Relaxed structures from a DFT study of MoO2I2 adsorbed on Mo(110) precovered with 8.9 C per nm²

They can include metastable forms and reference structures, such as a clean host or a free molecule. Learned potentials proposed many of the starting structures, and made any amorphous part.

A slab (C10I2Mo65O2), relaxed in rev-vdW-DF2 with the first 32 atoms held:
79
Lattice="10.9074 0 0 -3.6358 10.2836 0 0 0 25" pbc="T T F"
Mo 0 0 6
Mo 2.727 0 6
Mo 5.454 0 6
Mo 8.181 0 6
Mo -0.909 2.571 6
Mo 1.818 2.571 6
Mo 4.545 2.571 6
Mo 7.272 2.571 6
Mo -1.818 5.142 6
Mo 0.909 5.142 6
Mo 3.636 5.142 6
Mo 6.363 5.142 6
Mo -2.727 7.713 6
Mo 0 7.713 6
Mo 2.727 7.713 6
Mo 5.454 7.713 6
Mo 0.909 1.285 8.226
Mo 3.636 1.285 8.226
Mo 6.363 1.285 8.226
Mo 9.089 1.285 8.226
Mo 0 3.856 8.226
Mo 2.727 3.856 8.226
Mo 5.454 3.856 8.226
Mo 8.181 3.856 8.226
Mo -0.909 6.427 8.226
Mo 1.818 6.427 8.226
Mo 4.545 6.427 8.226
Mo 7.272 6.427 8.226
Mo -1.818 8.998 8.226
Mo 0.909 8.998 8.226
Mo 3.636 8.998 8.226
Mo 6.363 8.998 8.226
Mo 5.351 0.025 10.284
Mo -3.486 10.2 10.313
Mo 1.737 2.538 10.407
Mo 9.099 5.104 10.413
Mo 5.518 7.745 10.389
Mo 2.75 0.029 10.544
Mo 9.909 2.522 10.458
Mo 4.454 2.585 10.487
Mo 0.925 5.129 10.533
Mo 3.663 5.157 10.504
Mo 6.407 5.175 10.515
Mo -2.686 7.649 10.546
Mo -0.004 7.721 10.463
Mo 7.184 2.584 10.598
Mo 2.791 7.737 10.583
Mo 4.482 10.261 10.603
C 9.754 0.801 11.619
C 2.813 9.468 11.843
Mo 5.37 3.852 12.65
C 0.771 4.91 12.633
Mo 6.482 9.225 12.611
Mo 5.72 1.043 12.656
Mo 0.528 1.479 12.746
C 4.042 2.159 12.677
Mo 2.47 3.584 12.682
Mo 8.329 4.223 12.714
Mo -0.747 6.319 12.664
Mo 5.036 6.638 12.657
Mo 0.914 8.859 12.711
Mo -1.816 9.086 12.693
C 6.721 5.482 12.78
Mo 2.145 6.468 12.77
C 6.983 2.615 12.906
C 3.718 5.151 12.898
Mo 8.503 1.342 13.063
Mo 3.858 8.909 13.437
C 9.822 2.772 13.566
Mo 2.903 0.995 13.83
Mo 7.594 7.042 13.812
C 5.746 7.981 14.036
C 1.669 2.487 14.342
Mo 0.235 3.912 14.302
O -0.432 9.257 14.35
Mo -0.682 7.359 14.898
I 2.299 7.687 15.435
O -2.481 7.161 15.51
I -0.226 5.182 16.721

A slab (C10Mo64), relaxed in rev-vdW-DF2 with the first 32 atoms held:
74
Lattice="10.9074 0 0 -3.6358 10.2836 0 0 0 25" pbc="T T F"
Mo 0 0 6
Mo 2.727 0 6
Mo 5.454 0 6
Mo 8.181 0 6
Mo -0.909 2.571 6
Mo 1.818 2.571 6
Mo 4.545 2.571 6
Mo 7.272 2.571 6
Mo -1.818 5.142 6
Mo 0.909 5.142 6
Mo 3.636 5.142 6
Mo 6.363 5.142 6
Mo -2.727 7.713 6
Mo 0 7.713 6
Mo 2.727 7.713 6
Mo 5.454 7.713 6
Mo 0.909 1.285 8.226
Mo 3.636 1.285 8.226
Mo 6.363 1.285 8.226
Mo 9.089 1.285 8.226
Mo 0 3.856 8.226
Mo 2.727 3.856 8.226
Mo 5.454 3.856 8.226
Mo 8.181 3.856 8.226
Mo -0.909 6.427 8.226
Mo 1.818 6.427 8.226
Mo 4.545 6.427 8.226
Mo 7.272 6.427 8.226
Mo -1.818 8.998 8.226
Mo 0.909 8.998 8.226
Mo 3.636 8.998 8.226
Mo 6.363 8.998 8.226
Mo 5.509 7.753 10.338
Mo -3.52 10.243 10.293
Mo 1.749 2.574 10.443
Mo -1.799 5.135 10.435
Mo -0.021 7.71 10.445
Mo 2.76 7.713 10.442
Mo 1.757 10.249 10.357
Mo 2.744 0.043 10.509
Mo 9.905 2.543 10.455
Mo 4.469 2.574 10.484
Mo 3.681 5.179 10.486
Mo 6.409 5.175 10.492
Mo -2.704 7.659 10.535
Mo 7.196 2.593 10.586
Mo 0.907 5.13 10.564
Mo 4.408 10.187 10.748
C 9.735 0.82 11.638
C 2.81 9.148 12.082
Mo 5.728 0.997 12.639
C 4.102 2.265 12.639
Mo 5.405 3.929 12.629
Mo 5.098 6.743 12.649
Mo -1.823 9.126 12.649
Mo 6.486 9.244 12.605
Mo 0.518 1.539 12.726
Mo 2.487 3.728 12.692
Mo -0.708 6.449 12.657
Mo 2.252 6.699 12.692
Mo 0.724 8.907 12.67
C 6.987 2.65 12.83
Mo 8.345 4.247 12.75
C 0.853 5.129 12.754
C 6.784 5.59 12.78
C 3.759 5.29 12.866
Mo 8.5 1.386 13.092
C 9.826 2.842 13.575
Mo 2.928 1.052 13.668
Mo 4.068 9.166 13.658
Mo 7.595 7.104 13.799
C 5.823 8.038 14.166
C 1.689 2.561 14.29
Mo 0.251 3.946 14.286
